Relaxed structures: Fm-3m LaMg3(100) on Fm-3m CaO(100)

4 cells of LaMg3(100) on 9 of CaO(100), with [01-1] along [011]; the film is strained by −3.8% and −3.8% in the plane and +4.4% along its normal. The learned potential PET-MAD placed the film on the substrate, for up to three pairs of terminations. DFT then relaxed up to 6 Å on each side of the interface, with the rest of the substrate held and the rest of the film rigid, and the same atoms of each slab alone.

The interface (72 Ca, 16 La, 48 Mg and 72 O atoms), relaxed in r2SCAN+rVV10:
208
Lattice="10.1675 0 0 0 10.1675 0 0 0 48" pbc="T T F"
Ca 1.696 1.692 7.169
Ca 5.085 1.692 7.169
Ca 8.474 1.692 7.169
O -0.001 3.386 7.2
O 3.389 3.386 7.2
O 6.778 3.386 7.2
Ca 1.696 5.081 7.169
Ca 5.085 5.081 7.169
Ca 8.474 5.081 7.169
O -0.001 6.775 7.2
O 3.389 6.775 7.2
O 6.778 6.775 7.2
Ca 1.696 8.47 7.169
Ca 5.085 8.47 7.169
Ca 8.474 8.47 7.169
O -0.001 10.165 7.2
O 3.389 10.165 7.2
O 6.778 10.165 7.2
O 1.694 1.694 9.545
O 5.083 1.694 9.545
O 8.472 1.694 9.545
Ca 0.001 3.388 9.535
Ca 3.39 3.388 9.535
Ca 6.779 3.388 9.535
O 1.694 5.084 9.545
O 5.083 5.084 9.545
O 8.472 5.084 9.545
Ca 0.001 6.777 9.535
Ca 3.39 6.777 9.535
Ca 6.779 6.777 9.535
O 1.694 8.473 9.545
O 5.083 8.473 9.545
O 8.472 8.473 9.545
Ca 0.001 10.166 9.535
Ca 3.39 10.166 9.535
Ca 6.779 10.166 9.535
O 0 0 11.926
O 3.389 0 11.926
O 6.778 0 11.926
Ca 1.695 1.695 11.926
Ca 5.084 1.695 11.926
Ca 8.473 1.695 11.926
O 0 3.389 11.926
O 3.389 3.389 11.926
O 6.778 3.389 11.926
Ca 1.695 5.084 11.926
Ca 5.084 5.084 11.926
Ca 8.473 5.084 11.926
O 0 6.778 11.926
O 3.389 6.778 11.926
O 6.778 6.778 11.926
Ca 1.695 8.473 11.926
Ca 5.084 8.473 11.926
Ca 8.473 8.473 11.926
Ca 0 0 14.323
Ca 3.389 0 14.323
Ca 6.778 0 14.323
O 1.695 1.695 14.323
O 5.084 1.695 14.323
O 8.473 1.695 14.323
Ca 0 3.389 14.323
Ca 3.389 3.389 14.323
Ca 6.778 3.389 14.323
O 1.695 5.084 14.323
O 5.084 5.084 14.323
O 8.473 5.084 14.323
Ca 0 6.778 14.323
Ca 3.389 6.778 14.323
Ca 6.778 6.778 14.323
O 1.695 8.473 14.323
O 5.084 8.473 14.323
O 8.473 8.473 14.323
O 0 0 16.719
O 3.389 0 16.719
O 6.778 0 16.719
Ca 1.695 1.695 16.719
Ca 5.084 1.695 16.719
Ca 8.473 1.695 16.719
O 0 3.389 16.719
O 3.389 3.389 16.719
O 6.778 3.389 16.719
Ca 1.695 5.084 16.719
Ca 5.084 5.084 16.719
Ca 8.473 5.084 16.719
O 0 6.778 16.719
O 3.389 6.778 16.719
O 6.778 6.778 16.719
Ca 1.695 8.473 16.719
Ca 5.084 8.473 16.719
Ca 8.473 8.473 16.719
Ca 0 0 19.116
Ca 3.389 0 19.116
Ca 6.778 0 19.116
O 1.695 1.695 19.116
O 5.084 1.695 19.116
O 8.473 1.695 19.116
Ca 0 3.389 19.116
Ca 3.389 3.389 19.116
Ca 6.778 3.389 19.116
O 1.695 5.084 19.116
O 5.084 5.084 19.116
O 8.473 5.084 19.116
Ca 0 6.778 19.116
Ca 3.389 6.778 19.116
Ca 6.778 6.778 19.116
O 1.695 8.473 19.116
O 5.084 8.473 19.116
O 8.473 8.473 19.116
Ca 1.695 8.473 21.405
O 3.411 0.021 21.473
O 10.147 0.021 21.473
O 6.779 0.057 21.544
Ca 1.695 1.704 21.475
O 3.447 3.389 21.544
O 10.111 3.389 21.544
Ca 1.695 5.075 21.475
O 6.779 6.721 21.544
O 3.411 6.758 21.473
O 10.147 6.758 21.473
Ca 5.093 8.473 21.475
Ca 8.464 8.473 21.475
Ca 5.084 1.695 21.557
Ca 8.473 1.695 21.556
Ca 5.084 5.084 21.556
Ca 8.473 5.084 21.557
O 6.779 3.389 21.73
O 1.695 8.473 23.615
O 1.696 1.674 23.701
O 1.696 5.106 23.701
O 5.063 8.473 23.701
O 8.495 8.473 23.701
Ca 0.087 6.865 23.827
Ca 3.304 6.865 23.828
Ca 0.087 10.082 23.828
Ca 3.304 10.082 23.828
Ca 0.126 3.39 23.982
Ca 3.265 3.39 23.982
Ca 6.78 6.904 23.981
Ca 6.779 10.043 23.982
Ca 6.78 3.39 24.249
O 4.994 1.604 24.29
O 8.565 1.604 24.29
O 4.994 5.176 24.29
O 8.565 5.176 24.29
La 4.577 1.188 26.678
La 8.984 1.187 26.678
La 4.578 5.593 26.677
La 8.983 5.594 26.677
Mg 1.696 8.475 27.024
Mg 1.697 3.391 27.287
Mg 6.781 8.475 27.287
Mg 6.781 3.391 27.683
Mg 1.697 0.778 28.927
Mg 1.697 6.004 28.927
Mg 4.167 8.475 28.927
Mg 9.394 8.475 28.927
Mg 6.781 0.77 29.149
Mg 4.16 3.391 29.149
Mg 9.402 3.391 29.149
Mg 6.781 6.012 29.149
Mg 4.219 0.829 31.093
Mg 9.343 0.829 31.093
La 1.697 3.391 31.109
La 6.781 3.391 31.076
Mg 4.219 5.953 31.094
Mg 9.343 5.953 31.093
La 6.781 8.475 31.108
La 1.697 8.475 31.154
Mg 1.697 0.849 33.036
Mg 6.781 0.849 33.036
Mg 4.239 3.391 33.036
Mg 9.323 3.391 33.036
Mg 1.697 5.933 33.036
Mg 6.781 5.933 33.036
Mg 4.239 8.475 33.036
Mg 9.323 8.475 33.036
La 4.239 0.849 34.986
La 9.323 0.849 34.986
Mg 1.697 3.391 34.986
Mg 6.781 3.391 34.986
La 4.239 5.933 34.986
La 9.323 5.933 34.986
Mg 1.697 8.475 34.986
Mg 6.781 8.475 34.986
Mg 1.702 0.852 36.889
Mg 6.785 0.852 36.889
Mg 4.249 3.391 36.889
Mg 9.333 3.391 36.889
Mg 1.702 5.936 36.889
Mg 6.785 5.936 36.889
Mg 4.249 8.475 36.889
Mg 9.333 8.475 36.889
Mg 4.242 0.846 38.816
Mg 9.326 0.846 38.816
La 1.703 3.393 38.828
La 6.787 3.393 38.828
Mg 4.242 5.929 38.816
Mg 9.326 5.929 38.816
La 1.703 8.477 38.828
La 6.787 8.477 38.828
Mg 1.704 0.847 40.894
Mg 6.788 0.847 40.894
Mg 4.242 3.393 40.894
Mg 9.326 3.393 40.894
Mg 1.704 5.93 40.894
Mg 6.788 5.93 40.894
Mg 4.242 8.477 40.894
Mg 9.326 8.477 40.894

The strained slab of Fm-3m LaMg3(100) alone (16 La and 48 Mg atoms), relaxed in r2SCAN+rVV10:
64
Lattice="10.1675 0 0 0 10.1675 0 0 0 26.88" pbc="T T F"
La 4.243 0.852 6.536
La 9.325 0.852 6.54
La 4.244 5.934 6.538
La 9.325 5.934 6.537
Mg 1.7 3.393 6.809
Mg 6.784 3.392 6.81
Mg 1.7 8.476 6.807
Mg 6.784 8.476 6.809
Mg 1.701 0.85 8.582
Mg 6.783 0.852 8.583
Mg 4.243 3.393 8.584
Mg 9.325 3.394 8.583
Mg 1.7 5.936 8.582
Mg 6.784 5.934 8.583
Mg 4.241 8.477 8.581
Mg 9.327 8.476 8.583
Mg 4.242 0.851 10.546
Mg 9.326 0.851 10.544
La 1.7 3.393 10.537
La 6.784 3.393 10.539
Mg 4.242 5.936 10.544
Mg 9.326 5.936 10.546
La 1.7 8.477 10.539
La 6.784 8.477 10.537
Mg 1.7 0.852 12.462
Mg 6.784 0.852 12.462
Mg 4.242 3.393 12.462
Mg 9.325 3.393 12.462
Mg 1.7 5.935 12.462
Mg 6.784 5.935 12.462
Mg 4.242 8.477 12.462
Mg 9.325 8.477 12.462
La 4.242 0.852 14.411
La 9.325 0.852 14.411
Mg 1.7 3.393 14.411
Mg 6.784 3.393 14.411
La 4.242 5.935 14.411
La 9.325 5.935 14.411
Mg 1.7 8.477 14.411
Mg 6.784 8.477 14.411
Mg 1.704 0.855 16.315
Mg 6.788 0.855 16.315
Mg 4.252 3.393 16.315
Mg 9.336 3.393 16.315
Mg 1.704 5.938 16.315
Mg 6.788 5.938 16.315
Mg 4.252 8.477 16.315
Mg 9.336 8.477 16.315
Mg 4.245 0.848 18.242
Mg 9.329 0.848 18.242
Mg 4.245 5.932 18.242
Mg 9.329 5.932 18.242
La 1.706 3.395 18.254
La 6.79 3.395 18.254
La 1.706 8.479 18.254
La 6.79 8.479 18.254
Mg 1.707 0.849 20.32
Mg 6.791 0.849 20.32
Mg 4.245 3.395 20.32
Mg 9.329 3.395 20.32
Mg 1.707 5.933 20.32
Mg 6.791 5.933 20.32
Mg 4.245 8.479 20.32
Mg 9.329 8.479 20.32

The interface (72 Ca, 16 La, 48 Mg and 72 O atoms), relaxed in r2SCAN+rVV10:
208
Lattice="10.1675 0 0 0 10.1675 0 0 0 48" pbc="T T F"
Ca 1.696 1.692 7.391
Ca 5.085 1.692 7.391
Ca 8.474 1.692 7.391
O -0.001 3.386 7.422
O 3.389 3.386 7.422
O 6.778 3.386 7.422
Ca 1.696 5.081 7.391
Ca 5.085 5.081 7.391
Ca 8.474 5.081 7.391
O -0.001 6.775 7.422
O 3.389 6.775 7.422
O 6.778 6.775 7.422
Ca 1.696 8.47 7.391
Ca 5.085 8.47 7.391
Ca 8.474 8.47 7.391
O -0.001 10.165 7.422
O 3.389 10.165 7.422
O 6.778 10.165 7.422
O 1.694 1.694 9.767
O 5.083 1.694 9.767
O 8.472 1.694 9.767
Ca 0.001 3.388 9.757
Ca 3.39 3.388 9.757
Ca 6.779 3.388 9.757
O 1.694 5.084 9.767
O 5.083 5.084 9.767
O 8.472 5.084 9.767
Ca 0.001 6.777 9.757
Ca 3.39 6.777 9.757
Ca 6.779 6.777 9.757
O 1.694 8.473 9.767
O 5.083 8.473 9.767
O 8.472 8.473 9.767
Ca 0.001 10.166 9.757
Ca 3.39 10.166 9.757
Ca 6.779 10.166 9.757
O 0 0 12.149
O 3.389 0 12.149
O 6.778 0 12.149
Ca 1.695 1.695 12.149
Ca 5.084 1.695 12.149
Ca 8.473 1.695 12.149
O 0 3.389 12.149
O 3.389 3.389 12.149
O 6.778 3.389 12.149
Ca 1.695 5.084 12.149
Ca 5.084 5.084 12.149
Ca 8.473 5.084 12.149
O 0 6.778 12.149
O 3.389 6.778 12.149
O 6.778 6.778 12.149
Ca 1.695 8.473 12.149
Ca 5.084 8.473 12.149
Ca 8.473 8.473 12.149
Ca 0 0 14.545
Ca 3.389 0 14.545
Ca 6.778 0 14.545
O 1.695 1.695 14.545
O 5.084 1.695 14.545
O 8.473 1.695 14.545
Ca 0 3.389 14.545
Ca 3.389 3.389 14.545
Ca 6.778 3.389 14.545
O 1.695 5.084 14.545
O 5.084 5.084 14.545
O 8.473 5.084 14.545
Ca 0 6.778 14.545
Ca 3.389 6.778 14.545
Ca 6.778 6.778 14.545
O 1.695 8.473 14.545
O 5.084 8.473 14.545
O 8.473 8.473 14.545
O 0 0 16.942
O 3.389 0 16.942
O 6.778 0 16.942
Ca 1.695 1.695 16.942
Ca 5.084 1.695 16.942
Ca 8.473 1.695 16.942
O 0 3.389 16.942
O 3.389 3.389 16.942
O 6.778 3.389 16.942
Ca 1.695 5.084 16.942
Ca 5.084 5.084 16.942
Ca 8.473 5.084 16.942
O 0 6.778 16.942
O 3.389 6.778 16.942
O 6.778 6.778 16.942
Ca 1.695 8.473 16.942
Ca 5.084 8.473 16.942
Ca 8.473 8.473 16.942
Ca 0 0 19.338
Ca 3.389 0 19.338
Ca 6.778 0 19.338
O 1.695 1.695 19.338
O 5.084 1.695 19.338
O 8.473 1.695 19.338
Ca 0 3.389 19.338
Ca 3.389 3.389 19.338
Ca 6.778 3.389 19.338
O 1.695 5.084 19.338
O 5.084 5.084 19.338
O 8.473 5.084 19.338
Ca 0 6.778 19.338
Ca 3.389 6.778 19.338
Ca 6.778 6.778 19.338
O 1.695 8.473 19.338
O 5.084 8.473 19.338
O 8.473 8.473 19.338
O 3.389 0.001 21.745
O 6.781 0.001 21.746
Ca 1.687 1.703 21.709
Ca 5.085 1.685 21.734
Ca 8.482 1.703 21.709
O 0.001 3.389 21.697
O 3.425 3.389 21.737
O 6.744 3.389 21.737
Ca 1.687 5.075 21.709
Ca 5.085 5.093 21.734
Ca 8.482 5.075 21.709
O 0.001 6.813 21.737
O 3.389 6.777 21.746
O 6.781 6.777 21.746
Ca 1.704 8.473 21.734
Ca 5.085 8.473 21.73
Ca 8.465 8.473 21.734
O 0.001 10.132 21.737
O 1.695 1.695 23.981
O 8.475 1.695 23.981
O 1.695 5.083 23.98
O 8.475 5.083 23.981
O 5.085 8.473 24.007
Ca 3.39 0 24.134
Ca 6.78 -0.001 24.134
Ca 0.001 0.076 24.08
Ca 3.314 3.389 24.08
Ca 6.856 3.389 24.079
Ca 0.001 6.702 24.079
Ca 3.391 6.777 24.134
Ca 6.78 6.778 24.135
O 5.085 1.669 24.24
Ca 0.002 3.389 24.187
O 5.085 5.107 24.241
O 1.721 8.472 24.24
O 8.45 8.472 24.241
Mg 5.088 1.713 26.322
Mg 5.088 5.062 26.324
Mg 1.678 8.471 26.322
Mg 8.497 8.471 26.325
Mg 0.011 1.032 27.22
Mg 2.36 3.382 27.22
Mg 7.823 3.382 27.216
Mg 0.011 5.736 27.217
La 5.092 8.468 28.138
Mg 2.603 0.789 28.852
Mg 7.583 0.789 28.851
Mg 2.604 5.978 28.85
Mg 7.583 5.977 28.85
La 5.093 3.384 28.96
La 0.008 8.467 28.96
La 0.007 3.385 29.306
Mg 5.093 0.627 30.741
Mg 5.093 6.14 30.741
Mg 2.766 8.467 30.741
Mg 7.42 8.467 30.741
Mg 0.01 0.764 30.921
Mg 2.629 3.383 30.921
Mg 7.556 3.383 30.922
Mg 0.01 6.004 30.922
La 2.551 0.841 32.819
La 7.635 0.841 32.819
Mg 0.009 3.383 32.819
Mg 5.093 3.383 32.819
La 2.551 5.925 32.819
La 7.635 5.925 32.819
Mg 0.009 8.467 32.819
Mg 5.093 8.467 32.819
Mg 0.009 0.841 34.768
Mg 5.093 0.841 34.768
Mg 2.551 3.383 34.768
Mg 7.635 3.383 34.768
Mg 0.009 5.925 34.768
Mg 5.093 5.925 34.768
Mg 2.551 8.467 34.768
Mg 7.635 8.467 34.768
Mg 2.551 0.84 36.703
Mg 7.635 0.84 36.703
La 0.007 3.384 36.656
La 5.09 3.384 36.656
Mg 2.551 5.924 36.703
Mg 7.635 5.924 36.703
La 0.007 8.468 36.656
La 5.09 8.468 36.656
Mg 0.01 0.841 38.623
Mg 5.094 0.841 38.623
Mg 2.551 3.388 38.623
Mg 7.635 3.388 38.623
Mg 0.01 5.925 38.623
Mg 5.094 5.925 38.623
Mg 2.551 8.471 38.623
Mg 7.635 8.471 38.623
Mg 0.009 3.381 40.383
Mg 5.092 3.381 40.383
Mg 0.009 8.464 40.383
Mg 5.092 8.464 40.383
La 2.552 0.843 40.661
La 7.636 0.843 40.661
La 2.552 5.927 40.661
La 7.636 5.927 40.661

The strained slab of Fm-3m LaMg3(100) alone (16 La and 48 Mg atoms), relaxed in r2SCAN+rVV10:
64
Lattice="10.1675 0 0 0 10.1675 0 0 0 26.88" pbc="T T F"
Mg 0.015 0.838 6.535
Mg 5.099 0.838 6.535
Mg 2.556 3.38 6.535
Mg 7.639 3.38 6.535
Mg 0.015 5.922 6.535
Mg 5.099 5.922 6.535
Mg 2.556 8.464 6.535
Mg 7.639 8.464 6.535
Mg 2.556 0.838 8.597
Mg 7.64 0.838 8.597
La 0.014 3.38 8.643
La 5.098 3.38 8.643
Mg 2.556 5.922 8.597
Mg 7.64 5.922 8.597
La 0.014 8.464 8.643
La 5.098 8.464 8.643
Mg 0.014 0.839 10.563
Mg 5.098 0.839 10.563
Mg 2.556 3.38 10.563
Mg 7.64 3.38 10.563
Mg 0.014 5.923 10.563
Mg 5.098 5.923 10.563
Mg 2.556 8.464 10.563
Mg 7.64 8.464 10.563
La 2.556 0.839 12.473
La 7.639 0.839 12.473
Mg 0.014 3.381 12.473
Mg 5.097 3.381 12.473
La 2.556 5.923 12.473
La 7.639 5.923 12.473
Mg 0.014 8.464 12.473
Mg 5.097 8.464 12.473
Mg 0.014 0.839 14.423
Mg 5.097 0.839 14.423
Mg 2.556 3.381 14.423
Mg 7.639 3.381 14.423
Mg 0.014 5.923 14.423
Mg 5.097 5.923 14.423
Mg 2.556 8.464 14.423
Mg 7.639 8.464 14.423
La 0.011 3.382 16.31
La 5.095 3.382 16.31
La 0.011 8.465 16.31
La 5.095 8.465 16.31
Mg 2.555 0.837 16.357
Mg 7.639 0.837 16.357
Mg 2.555 5.921 16.357
Mg 7.639 5.921 16.357
Mg 0.015 0.839 18.278
Mg 5.098 0.839 18.278
Mg 2.555 3.385 18.278
Mg 7.639 3.385 18.278
Mg 0.015 5.922 18.278
Mg 5.098 5.922 18.278
Mg 2.555 8.469 18.278
Mg 7.639 8.469 18.278
Mg 0.013 3.378 20.038
Mg 5.096 3.378 20.038
Mg 0.013 8.462 20.038
Mg 5.096 8.462 20.038
La 2.556 0.84 20.316
La 7.64 0.84 20.316
La 2.556 5.924 20.316
La 7.64 5.924 20.316
